Relaxed surfaces of Mg5Al9InTe20 (I-4)

Miller indices refer to the conventional cell with roughly a = 13.8 Å, c = 11.9 Å. A slab's termination, or an adsorbate's site, needn't be the most stable one. Unless it was free, the lattice is the bulk crystal's, which may come from another functional.

A (121) slab (18 Al, 2 In, 10 Mg and 40 Te atoms), relaxed in r2SCAN+rVV10 with the first 30 atoms held:
70
Lattice="11.4232 0 0 2.0168 18.1258 0 0 0 24.1148" pbc="T T F"
Te 2.453 14.623 9.947
Te 10.42 3.713 9.982
Te 4.011 7.365 9.954
Te 8.817 11.059 9.981
Te 5.487 0.15 10.071
Mg 5.533 2.915 10.606
Mg 10.547 6.445 10.606
Mg 8.978 13.741 10.585
In 2.576 17.359 10.616
Mg 4.059 10.082 10.668
Te 2.939 3.713 11.332
Te 7.998 7.42 11.302
Te 9.415 0.085 11.409
Te 6.437 14.63 11.371
Te 1.578 10.965 11.472
Te 7.336 3.345 12.643
Te 10.825 14.037 12.692
Te 4.372 17.801 12.744
Te 0.849 6.86 12.784
Te 5.874 10.498 12.765
Al 7.173 5.846 13.237
Al 2.14 2.272 13.387
Al 12.274 9.422 13.402
Al 5.712 13.058 13.353
Al 10.665 16.566 13.385
Te 9.743 10.197 13.837
Te 3.251 13.865 13.82
Te 8.251 17.338 13.842
Te 11.078 2.974 13.873
Te 4.742 6.642 13.869
Te 12.27 11.877 6.956
Te 2.399 4.4 7.127
Te 7.225 8.189 7.111
Te 8.748 0.878 7.152
Te 5.772 15.369 7.168
Te 6.348 4.313 8.232
Te 11.332 7.743 8.235
Al 12.075 13.971 8.213
Te 1.4 0.633 8.275
Al 8.602 3.1 8.339
Al 2.175 6.616 8.343
Te 4.737 11.534 8.296
Te 9.807 15.202 8.286
Al 7.043 10.373 8.37
Al 5.73 17.545 8.417
Al 1.5 3.165 9.213
Al 6.517 6.807 9.193
Mg 11.475 10.394 9.181
Al 9.985 17.66 9.232
Al 5.006 13.995 9.253
Al 11.261 5.471 14.845
Al 4.802 9.143 14.784
Al 9.792 12.753 14.813
Al 3.365 16.336 14.828
Mg 6.371 1.895 14.897
Te 3.663 2.428 15.448
Te 12.275 16.876 15.427
Te 8.65 5.862 15.484
Te 7.263 13.202 15.456
In 8.342 8.613 15.623
Te 2.332 9.655 15.568
Mg 3.283 5.115 15.703
Mg 1.882 12.388 15.695
Mg 6.938 15.92 15.753
Mg 9.903 1.478 15.89
Te 4.688 16.729 16.936
Te 1.073 5.913 16.993
Te 6.156 9.446 16.976
Te 11.062 13.052 16.97
Te 7.806 2.45 17.1

A (120) slab (36 Al, 4 In, 20 Mg and 80 Te atoms), relaxed in r2SCAN+rVV10:
140
Lattice="11.9695 0 0 0 30.7689 0 0 0 27.0594" pbc="T T F"
Te 1.811 4.879 6.791
Te 1.43 29.452 6.949
Te 10.229 7.929 7.089
Te 1.62 11.042 7.144
Te 1.552 23.151 7.129
Te 1.585 17.123 7.167
Te 10.557 26.051 7.213
Te 10.335 1.561 7.278
Te 10.425 13.755 7.396
Te 10.455 19.938 7.384
Mg 0.085 6.201 8.324
Al 0.026 0.029 8.55
Al 0.123 12.261 8.747
Al 0.035 18.337 8.723
Al 0.049 24.562 8.709
Mg 2.476 3.518 8.893
Mg 2.603 9.571 9.132
Mg 2.41 28.225 9.077
Al 9.357 8.876 9.152
Mg 2.513 15.706 9.216
Al 9.521 27.233 9.19
Al 9.442 2.747 9.296
Al 9.484 21.139 9.35
In 2.426 21.841 9.29
Al 9.528 14.961 9.373
Te 7.416 26.115 10.143
Te 7.285 20.084 10.245
Te 7.31 1.577 10.251
Te 7.27 7.806 10.289
Te 10.631 29.217 10.331
Te 4.531 29.453 10.334
Te 1.242 1.541 10.443
Te 4.599 4.71 10.401
Te 10.587 4.707 10.358
Te 7.384 13.822 10.378
Te 4.733 16.938 10.437
Te 1.357 7.633 10.543
Te 10.706 10.648 10.499
Te 4.634 10.939 10.508
Te 10.729 23.032 10.51
Te 4.568 23.219 10.496
Te 1.353 26.049 10.497
Te 10.594 16.936 10.557
Te 1.277 13.746 10.667
Te 1.34 19.765 10.705
Al 2.934 0.1 11.795
Al 5.998 3.126 11.946
Mg 8.891 6.163 11.942
Al 3.077 6.276 11.876
Mg 8.94 24.656 11.94
Mg 8.947 30.764 11.932
Al 2.995 12.316 12.046
Al 3.163 18.332 12.041
Al 5.982 21.551 12.027
Mg 5.977 27.725 11.953
Al 5.956 9.263 12.051
In 8.999 12.184 12.1
Al 5.973 15.314 12.118
Mg 8.795 18.471 12.067
Al 2.931 24.676 12.068
Te 1.374 4.678 13.259
Te 1.485 16.868 13.345
Te 1.361 29.334 13.31
Te 4.584 1.407 13.439
Te 10.596 1.723 13.443
Te 1.355 10.773 13.418
Te 1.356 23.037 13.427
Te 10.597 7.8 13.5
Te 4.657 19.879 13.544
Te 10.491 20.149 13.466
Te 10.641 26.275 13.516
Te 7.34 4.612 13.642
Te 4.612 7.584 13.56
Te 4.611 13.662 13.617
Te 10.569 13.977 13.62
Te 7.34 23.117 13.633
Te 4.507 26.004 13.594
Te 7.346 16.82 13.749
Te 7.47 29.285 13.715
Te 7.359 10.706 13.8
Al 11.958 0.071 14.941
Al 8.979 3.068 15.013
In 3.015 3.201 14.96
Al 11.941 6.121 15.009
Al 8.915 21.477 14.992
Al 11.967 24.603 15.033
Mg 2.811 27.682 14.992
Al 9.148 27.821 15.018
Mg 2.906 9.221 15.118
Al 0.013 12.259 15.113
Mg 2.962 15.389 15.127
Mg 11.961 18.428 15.107
Mg 2.955 21.497 15.12
Al 9.062 9.108 15.183
Al 8.918 15.284 15.265
Te 7.262 1.639 16.392
Te 7.325 26.388 16.355
Te 7.342 7.751 16.516
Te 4.744 23.121 16.55
Te 4.61 29.217 16.502
Te 10.619 4.446 16.552
Te 4.722 4.736 16.561
Te 7.226 13.844 16.616
Te 7.338 20.104 16.562
Te 10.553 22.934 16.563
Te 10.717 29.215 16.622
Te 1.399 1.563 16.682
Te 4.602 10.677 16.701
Te 10.583 10.674 16.658
Te 10.515 16.701 16.725
Te 4.646 16.937 16.729
Te 1.285 7.579 16.77
Te 1.325 13.807 16.808
Te 1.3 26.069 16.815
Te 1.431 20.038 16.916
Al 3.543 0.424 17.686
Al 3.499 25.015 17.71
Al 3.457 12.638 17.764
In 8.411 24.313 17.77
Mg 8.498 30.447 17.843
Mg 8.588 5.814 17.928
Al 3.372 6.508 17.908
Al 3.536 18.921 17.869
Mg 8.395 17.928 17.983
Mg 8.461 11.867 18.167
Al 6.108 3.123 18.312
Al 6.02 27.816 18.336
Al 6.034 21.591 18.35
Al 6.01 15.356 18.509
Mg 6.07 9.183 18.735
Te 4.44 1.629 19.664
Te 4.471 26.215 19.676
Te 4.351 13.823 19.782
Te 4.572 20.102 19.847
Te 7.605 4.342 19.916
Te 7.537 23.002 19.931
Te 7.569 29.031 19.892
Te 4.244 7.455 19.971
Te 7.415 16.701 20.111
Te 7.796 10.506 20.269

A (121) slab (18 Al, 2 In, 10 Mg and 40 Te atoms), relaxed in r2SCAN+rVV10 with the first 25 atoms held:
70
Lattice="11.4232 0 0 2.0168 18.1258 0 0 0 24.7716" pbc="T T F"
Te 6.607 9.275 10.422
Te 11.539 12.943 10.405
Te 5.116 16.415 10.427
Te 7.943 2.052 10.458
Te 1.607 5.72 10.454
Mg 3.135 0.922 11.306
Al 8.112 4.529 11.329
Al 1.652 8.201 11.301
Al 6.609 11.805 11.287
Al 11.626 15.404 11.306
Te 0.53 1.535 12.039
Te 5.588 5.099 12.005
Te 4.149 12.315 12.04
Te 9.163 15.967 12.012
Te 10.639 8.752 12.129
Mg 0.691 4.217 12.643
Mg 7.194 0.558 12.725
In 5.712 7.835 12.674
Mg 10.685 11.517 12.664
Mg 4.276 15.047 12.664
Te 9.572 5.106 13.429
Te 8.092 12.315 13.389
Te 13.15 16.022 13.36
Te 4.713 1.441 13.53
Te 3.144 8.687 13.467
In 10.385 15.016 7.477
Te 7.733 16.561 7.515
Te 4.59 6.417 7.605
Te 3.199 13.328 7.554
Te 10.919 2.366 7.692
Te 9.272 9.43 7.665
Mg 7.022 7.305 8.132
Mg 5.473 14.712 8.114
Te 4.062 2.475 9.145
Te 2.476 9.612 9.22
Mg 11.277 10.376 9.195
Te 12.45 16.717 9.226
Te 9.1 5.846 9.3
Te 7.569 13.106 9.251
Mg 1.405 2.977 9.402
Al 4.186 5.023 9.706
Al 2.746 12.241 9.81
Al 10.331 1.164 9.871
Al 9.102 8.34 10.027
Al 7.62 15.688 9.951
Te 2.693 4.535 14.604
Te 12.499 11.936 14.679
Te 7.495 8.324 14.805
Te 6.03 15.529 14.795
Te 9.062 1.004 14.865
Al 12.303 14.489 15.394
Al 3.887 0.007 15.548
Al 8.809 3.603 15.469
Al 2.368 7.027 15.476
Al 7.232 10.979 15.538
Te 11.34 7.596 15.964
Al 1.218 3.07 16.125
Te 9.851 15.081 16.054
Te 4.773 11.487 16.162
Al 4.498 13.999 16.196
Al 6.047 6.678 16.27
Al 9.526 17.587 16.263
Te 1.47 0.589 16.396
Te 6.475 4.208 16.423
Mg 11.036 10.318 16.37
Te 10.653 4.227 17.272
Te 3.978 7.532 17.439
Te 2.467 14.901 17.414
Te 8.805 11.264 17.528
Te 5.506 0.242 17.586

A (121) slab (18 Al, 2 In, 10 Mg and 40 Te atoms), relaxed in r2SCAN+rVV10 with the first 25 atoms held:
70
Lattice="11.4232 0 0 2.0168 18.1258 0 0 0 24.7716" pbc="T T F"
Te 6.607 9.275 10.422
Te 11.539 12.943 10.405
Te 5.116 16.415 10.427
Te 7.943 2.052 10.458
Te 1.607 5.72 10.454
Mg 3.135 0.922 11.306
Al 8.112 4.529 11.329
Al 1.652 8.201 11.301
Al 6.609 11.805 11.287
Al 11.626 15.404 11.306
Te 0.53 1.535 12.039
Te 5.588 5.099 12.005
Te 4.149 12.315 12.04
Te 9.163 15.967 12.012
Te 10.639 8.752 12.129
Mg 0.691 4.217 12.643
Mg 7.194 0.558 12.725
In 5.712 7.835 12.674
Mg 10.685 11.517 12.664
Mg 4.276 15.047 12.664
Te 9.572 5.106 13.429
Te 8.092 12.315 13.389
Te 13.15 16.022 13.36
Te 4.713 1.441 13.53
Te 3.144 8.687 13.467
In 10.397 15.01 7.476
Te 7.739 16.554 7.516
Te 4.591 6.413 7.608
Te 3.194 13.333 7.558
Te 10.902 2.378 7.702
Te 9.274 9.426 7.66
Mg 7.021 7.321 8.135
Mg 5.478 14.705 8.118
Te 4.053 2.475 9.136
Te 2.473 9.61 9.217
Mg 11.273 10.374 9.199
Te 12.457 16.715 9.228
Te 9.093 5.847 9.298
Te 7.572 13.103 9.254
Mg 1.397 2.98 9.411
Al 4.184 5.019 9.713
Al 2.745 12.238 9.812
Al 10.329 1.157 9.879
Al 9.105 8.341 10.025
Al 7.619 15.686 9.954
Te 2.657 4.529 14.634
Te 12.501 11.956 14.668
Te 9.055 0.992 14.835
Te 7.505 8.31 14.797
Te 6.043 15.51 14.793
Al 12.309 14.496 15.388
Al 8.812 3.587 15.47
Al 2.347 7.036 15.484
Al 7.235 10.961 15.53
Al 5.907 18.116 15.534
Te 11.332 7.642 15.945
Al 1.176 3.046 16.145
Te 4.772 11.465 16.147
Te 9.872 15.07 16.112
Al 4.509 13.978 16.192
Te 1.471 0.56 16.349
Al 6.046 6.667 16.257
Mg 11.047 10.336 16.349
Al 9.542 17.577 16.253
Te 6.453 4.192 16.37
Te 10.597 4.105 17.334
Te 3.985 7.542 17.429
Te 2.482 14.884 17.414
Te 8.797 11.238 17.528
Te 5.517 0.247 17.568

A (101) slab (18 Al, 2 In, 10 Mg and 40 Te atoms), relaxed in r2SCAN+rVV10 with the first 38 atoms held:
70
Lattice="11.4232 0 0 -3.1355 10.9844 0 0 0 32.2969" pbc="T T F"
Te 6.561 7.853 11.438
Mg 4.012 9.046 11.555
Te 8.684 4.456 11.703
Te -0.116 1.01 12.466
Al 8.847 1.944 12.469
Te -0.876 8.573 12.58
Al 8.085 9.412 12.911
Te 1.558 4.695 13.057
Mg -0.923 5.862 13.314
Te 3.734 1.424 13.53
Te 3.172 8.973 14.177
Al 0.758 9.871 14.188
Te 5.741 5.356 14.396
Mg 3.135 6.253 14.726
Te 8.122 1.568 14.97
Mg 5.58 2.73 15.209
Te 7.052 9.118 15.359
Te 9.751 5.696 16.024
Al 7.267 6.547 16.096
Te 0.683 2.283 16.201
Al 9.583 3.114 16.503
Te -0.009 9.428 16.722
In -2.576 10.562 16.984
Te 2.071 5.987 17.276
Te 4.664 2.518 17.856
Te 3.92 10.039 17.914
Al 2.233 3.523 18.007
Al 1.483 10.928 18.357
Te 6.467 6.321 18.596
Mg 3.873 7.375 18.827
Te 8.558 2.869 18.905
Al 8.555 0.34 19.645
Te 7.951 10.435 19.654
Te -1.013 6.994 19.766
Al 7.95 7.811 20.165
Te 1.409 3.121 20.469
Mg -1.141 4.314 20.586
Te 0.397 10.709 20.734
Te 6.389 6.648 7.336
Te 8.663 3.098 7.643
Te 7.101 10.311 8.204
In 6.534 4.254 8.799
Te 0.996 3.71 8.908
Te -0.979 7.118 8.907
Al 8.11 8.007 8.883
Al 5.336 8.386 8.98
Te 3.367 0.085 9.286
Al 9.987 4.588 9.341
Te 2.795 7.693 9.485
Mg 0.845 0.998 9.821
Al 2.407 5.154 10.597
Te 7.228 0.719 10.761
Te 4.806 4.041 10.899
Al 4.645 1.331 11.064
Te 5.284 3.752 21.544
Te 3.026 7.284 21.463
Al 0.535 8.174 21.607
Al 2.832 4.742 22.027
Te 4.712 10.961 22.106
Mg 5.288 1.06 22.518
Al 7.157 5.09 22.603
Te 6.839 7.675 22.567
Mg 9.626 1.632 23.308
Te 9.485 4.363 23.306
Mg -2.326 9.006 23.708
Te 0.043 7.942 24.068
Te 1.846 4.417 24.375
Al 2.392 1.932 24.565
Te 0.207 0.49 24.749
Te 4.585 0.923 25.126

A (122) slab (45 Al, 5 In, 25 Mg and 100 Te atoms), relaxed in r2SCAN+rVV10 with the first 35 atoms held:
175
Lattice="18.2377 0 0 -7.8556 28.9644 0 0 0 23.3204" pbc="T T F"
Te 11.358 0.763 11.496
Te 13.505 6.655 11.502
Te -2.589 12.404 11.496
Te -0.562 18.206 11.46
Te 1.609 23.893 11.526
Al 16.05 7.331 11.565
Te 7.348 15.412 11.626
Mg -4.073 27.572 11.647
Al 13.854 1.561 11.683
Te 7.423 2.058 11.735
Al 9.937 2.967 11.715
Te 3.159 3.734 11.737
In 5.892 4.425 11.688
Te -0.573 5.327 11.677
Al 11.991 8.79 11.675
Te 5.237 9.507 11.659
Mg 7.942 10.264 11.664
Al 14.069 14.555 11.664
Mg 10.101 16.003 11.696
Al 1.964 18.907 11.688
Al -2.048 20.354 11.697
Mg 12.123 21.79 11.744
Al 4.077 24.598 11.745
Te -2.62 25.235 11.735
Mg 0 26.149 11.688
Te -6.802 26.925 11.686
Te 1.489 11.025 11.832
Al -0.032 13.175 11.758
Te 11.614 13.643 11.784
Te 3.607 16.856 11.821
Te -4.52 19.478 11.758
Te 9.44 21.175 11.813
Te 5.733 22.559 11.769
Te 7.718 28.469 11.783
Te 9.51 7.932 11.86
Te 11.683 0.676 6.732
Te 13.85 6.564 6.714
Te -2.522 12.141 6.669
Te -0.289 18.212 6.694
Te 1.693 24.008 6.745
Te -0.535 5.255 7.14
Te 9.666 21.173 7.078
Te 7.291 2.225 7.228
Te 1.641 10.882 7.165
Te 3.511 16.647 7.24
Te 5.59 22.63 7.166
Te -2.678 25.091 7.178
Te 9.469 7.775 7.334
Te 11.409 13.69 7.272
Te 7.593 15.235 7.342
Te -4.662 19.359 7.33
Te 7.727 28.283 7.285
Te 3.479 3.672 7.399
Te 5.709 9.374 7.406
Te -6.527 26.744 7.41
Mg 14.045 13.901 7.738
Al 15.967 7.113 7.826
Mg -0.279 12.821 7.783
Al 3.834 24.432 7.85
Mg -0.16 25.764 7.823
Al 13.783 1.194 7.876
Mg 9.875 2.422 7.897
Mg 12.052 8.263 7.899
Al 1.866 18.533 7.928
Al 8.086 22.849 7.889
Al 4.018 11.136 8.033
In -2.098 19.856 7.964
Al 1.874 5.483 8.077
Al 5.972 17.003 8.065
Al 10.205 28.606 8.139
Te 4.369 0.035 9.313
Al 6.912 0.849 9.303
Te 6.523 5.797 9.325
Te 8.558 11.602 9.307
Te 10.689 17.32 9.346
Te -5.63 23.121 9.333
Al 11.072 12.435 9.412
Mg 9.309 19.677 9.393
Al -3.144 24.075 9.437
Al 3.012 2.231 9.497
Te 14.299 3.072 9.52
Mg 16.998 3.794 9.508
Al 9.083 6.644 9.545
Al 5.089 8 9.495
Te -1.814 8.991 9.516
Mg 0.938 9.532 9.509
Al 7.193 13.803 9.477
Al 13.159 18.048 9.537
Te 2.257 20.474 9.547
Mg 4.981 21.081 9.502
Te 0.676 27.757 9.505
Te -3.425 15.979 9.599
Te 6.582 18.88 9.607
Al 11.292 25.35 9.56
Te 4.325 26.274 9.62
Te 0.411 1.533 9.709
Te 10.609 4.458 9.684
Te 12.692 10.315 9.671
Te 4.657 12.976 9.709
Te 0.288 14.715 9.69
Mg 2.968 15.159 9.657
Te -1.404 21.941 9.673
In 7.087 26.776 9.66
Te 2.539 7.25 9.764
Te 8.707 24.496 9.787
Te 6.544 19.024 13.435
Te 0.289 1.601 13.573
Te 2.239 7.371 13.573
Te 8.557 24.818 13.601
Te 4.362 13.235 13.654
Al 6.908 13.799 13.659
Te 10.127 4.488 13.836
Al 4.725 8.071 13.827
Te 8.628 11.893 13.835
Te -3.92 16.069 13.802
Te -1.791 21.909 13.795
Al 11.068 25.428 13.833
Te 4.539 0.204 13.878
Al 2.759 2.157 13.874
Te 14.369 2.759 13.886
Mg 12.959 5.141 13.905
Te 6.528 6.053 13.923
Te -1.713 8.513 13.926
Al 0.733 9.578 13.945
Te 12.219 10.234 13.889
In 15.016 10.888 13.853
Al 2.803 15.385 13.89
Mg -1.124 16.806 13.899
Te 10.755 17.632 13.938
Al 9.07 19.669 13.869
Te 2.461 20.179 13.926
Al 4.882 21.186 13.902
Te -5.42 23.431 13.946
Te 4.588 25.989 13.922
Te 0.281 27.751 13.942
Mg 1.033 22.626 13.973
Al 7.017 26.986 13.982
Mg 3.038 28.37 14.026
Mg 16.901 3.927 14.055
Te 0.37 14.435 14.052
In 5.616 17.23 15.274
Mg 3.454 11.274 15.406
Al 13.729 14.122 15.384
Al 9.941 15.725 15.418
Al -2.337 19.985 15.433
Mg 7.663 22.96 15.386
Al -4.102 27.275 15.426
Al 9.713 2.554 15.514
Al 5.791 4.089 15.467
Mg 7.906 9.864 15.517
Al 11.988 21.543 15.466
Al -0.192 25.8 15.507
Mg 9.822 28.839 15.465
Mg 1.439 5.689 15.601
Al 11.792 8.18 15.564
Te 3.325 3.594 16.043
Te 7.448 15.185 15.979
Te -6.582 26.773 16.05
Te 13.617 6.603 16.103
Te 5.261 9.295 16.056
Te 9.534 20.982 16.14
Te 0.954 10.779 16.157
Te -2.887 12.376 16.174
Te 3.162 16.637 16.156
Te -0.797 18.214 16.213
Te 5.247 22.209 16.178
Te 7.352 28.173 16.178
Te 11.312 0.857 16.306
Te 1.317 23.999 16.301
Te 7.343 2.451 16.541
Te -0.918 5.052 16.452
Te 11.422 14.024 16.523
Te -4.691 19.859 16.486
Te -2.586 25.593 16.489
Te 9.511 8.037 16.593

A (111) slab (27 Al, 3 In, 15 Mg and 60 Te atoms), relaxed in r2SCAN+rVV10 with the first 42 atoms held:
105
Lattice="18.2377 0 0 7.8556 16.4591 0 0 0 26.107" pbc="T T F"
Te 3.58 7.031 10.857
Te 16.912 15.088 10.945
Te 12.036 1.878 10.996
Al 3.345 4.422 10.978
Te 6.996 10.127 11.165
Mg 6.309 7.404 11.387
Al 19.469 15.774 11.385
Te 14.804 4.918 11.565
Te 9.82 12.925 11.73
Te 12.877 16.085 11.734
Al 14.517 2.268 11.782
Te 18.101 8.069 12.004
In 17.537 5.31 12.136
Al 12.346 13.54 12.136
Te 7.764 2.702 12.353
Te 21.11 10.768 12.36
Al 7.477 0.101 12.522
Te 24.1 13.95 12.538
Te 11.072 5.863 12.848
Al 23.578 11.379 12.775
Mg 10.469 3.179 12.942
Te 0.756 0.606 13.217
Te 13.884 8.629 13.166
Te 16.88 11.768 13.279
Al 8.334 14.449 13.262
Te 4.015 3.784 13.432
Mg 3.509 1.029 13.635
Al 16.38 9.273 13.675
Te 19.822 15.051 13.831
Te 6.912 6.555 13.995
Te 9.949 9.624 14.031
Mg 19.501 12.301 14.024
Te 15.252 1.658 14.224
Mg 22.505 15.38 14.355
Al 9.458 7.025 14.485
Te 12.698 12.783 14.632
Te 18.175 4.381 14.72
Te 21.155 7.63 14.771
Al 12.464 10.174 14.753
Te 16.115 15.879 14.94
Al 2.495 5.067 15.16
Mg 15.427 13.156 15.162
Te 7.641 9.804 7.009
Te 13.757 15.349 7.179
Te 10.52 12.744 7.413
Te 18.792 7.225 7.81
Te 21.877 10.353 7.931
Te 8.787 2.396 8.149
Te 11.977 5.058 8.303
Al 9.745 10.418 8.253
Al 12.75 13.456 8.493
Te 24.268 13.484 8.616
Al 20.946 8.122 8.724
Te 14.982 8.267 8.669
Al 6.095 10.894 8.822
In 15.693 16.43 8.77
Te 1.711 0.173 8.949
Te 17.676 11.294 9.242
Te 4.675 2.958 9.337
Al 13.999 5.985 9.333
Mg 8.685 14.097 9.373
Te 7.699 6.053 9.452
Al 17.491 8.772 9.461
Te 20.795 14.545 9.468
Al 7.149 3.545 9.825
Mg 20.314 11.834 9.897
Te 15.939 0.904 10.141
Mg 10.347 6.363 10.123
Te 10.771 9.167 10.17
Te 19.052 3.888 10.285
Te 14.031 12.399 10.452
Mg 13.445 9.647 10.573
Al 18.448 1.285 10.68
Te 5.872 10.799 15.268
Te 14.292 5.385 15.44
Te 11.141 2.072 15.473
Al 5.453 8.285 15.571
Al 13.633 2.914 15.841
Te 9.03 13.835 15.754
Al 6.547 1.003 15.946
Te 4.22 0.017 16.17
Te 16.772 8.559 16.197
Mg 19.432 9.195 16.204
Al 16.745 5.929 16.392
Al 9.662 3.872 16.461
Mg 12.586 7.215 16.536
Mg 5.756 5.324 16.627
Te 20.35 11.736 16.693
In 8.697 10.431 16.782
Al 7.389 15.433 16.774
Te 9.953 6.327 17.05
Te 23.204 14.463 16.967
Mg 2.557 1.908 17.216
Te 7.351 3.052 17.316
Te 12.802 9.741 17.264
Te 3.202 4.491 17.578
Al 18.414 13.172 17.568
Te 16.005 12.687 17.825
Te 6.123 7.656 17.937
Al 21.461 16.117 17.921
Mg 16.748 2.877 18.089
Te 18.531 0.807 18.38
Te 14.057 2.171 18.366
Te 19.117 15.488 18.536
Te 17.309 5.365 18.789

A (111) slab (27 Al, 3 In, 15 Mg and 60 Te atoms), relaxed in r2SCAN+rVV10 with the first 42 atoms held:
105
Lattice="18.2377 0 0 7.8556 16.4591 0 0 0 26.107" pbc="T T F"
Te 3.58 7.031 10.857
Te 16.912 15.088 10.945
Te 12.036 1.878 10.996
Al 3.345 4.422 10.978
Te 6.996 10.127 11.165
Mg 6.309 7.404 11.387
Al 19.469 15.774 11.385
Te 14.804 4.918 11.565
Te 9.82 12.925 11.73
Te 12.877 16.085 11.734
Al 14.517 2.268 11.782
Te 18.101 8.069 12.004
In 17.537 5.31 12.136
Al 12.346 13.54 12.136
Te 7.764 2.702 12.353
Te 21.11 10.768 12.36
Al 7.477 0.101 12.522
Te 24.1 13.95 12.538
Te 11.072 5.863 12.848
Al 23.578 11.379 12.775
Mg 10.469 3.179 12.942
Te 0.756 0.606 13.217
Te 13.884 8.629 13.166
Te 16.88 11.768 13.279
Al 8.334 14.449 13.262
Te 4.015 3.784 13.432
Mg 3.509 1.029 13.635
Al 16.38 9.273 13.675
Te 19.822 15.051 13.831
Te 6.912 6.555 13.995
Te 9.949 9.624 14.031
Mg 19.501 12.301 14.024
Te 15.252 1.658 14.224
Mg 22.505 15.38 14.355
Al 9.458 7.025 14.485
Te 12.698 12.783 14.632
Te 18.175 4.381 14.72
Te 21.155 7.63 14.771
Al 12.464 10.174 14.753
Te 16.115 15.879 14.94
Al 2.495 5.067 15.16
Mg 15.427 13.156 15.162
Te 7.663 9.695 7.027
Te 13.741 15.35 7.191
Te 10.547 12.691 7.392
Te 18.803 7.234 7.807
Te 21.898 10.364 7.936
Te 8.784 2.388 8.15
Te 11.969 5.047 8.316
Al 9.752 10.378 8.255
Al 12.757 13.435 8.49
Te 24.361 13.451 8.556
Al 20.954 8.139 8.727
Te 14.982 8.262 8.668
Al 6.135 10.879 8.8
In 15.69 16.42 8.774
Te 1.75 0.177 8.96
Te 4.678 2.955 9.341
Al 13.994 5.982 9.333
Te 17.691 11.284 9.261
Mg 8.733 14.087 9.337
Te 7.692 6.055 9.442
Al 17.49 8.762 9.462
Te 20.784 14.565 9.487
Al 7.154 3.542 9.825
Mg 20.336 11.86 9.895
Te 15.948 0.912 10.142
Mg 10.339 6.369 10.121
Te 10.781 9.166 10.196
Te 19.055 3.887 10.288
Te 14.039 12.398 10.459
Mg 13.454 9.65 10.571
Al 18.457 1.277 10.669
Te 5.856 10.798 15.275
Te 14.293 5.378 15.443
Te 11.138 2.067 15.473
Al 5.45 8.28 15.57
Al 13.63 2.908 15.84
Te 9.026 13.818 15.757
Al 6.543 0.998 15.947
Te 4.217 0.01 16.169
Te 16.771 8.555 16.197
Mg 19.43 9.195 16.203
Al 16.745 5.925 16.394
Al 9.659 3.869 16.456
Mg 12.578 7.211 16.511
Mg 5.754 5.318 16.617
In 8.665 10.449 16.742
Te 20.346 11.734 16.694
Al 7.385 15.422 16.772
Te 9.952 6.325 17.047
Te 23.199 14.455 16.967
Mg 2.551 1.907 17.203
Te 7.348 3.052 17.31
Te 12.8 9.734 17.262
Te 3.202 4.488 17.576
Al 18.408 13.166 17.569
Te 15.999 12.675 17.823
Te 6.126 7.65 17.936
Al 21.456 16.109 17.92
Mg 16.744 2.87 18.083
Te 18.528 0.8 18.371
Te 14.054 2.163 18.366
Te 19.109 15.483 18.53
Te 17.314 5.355 18.789
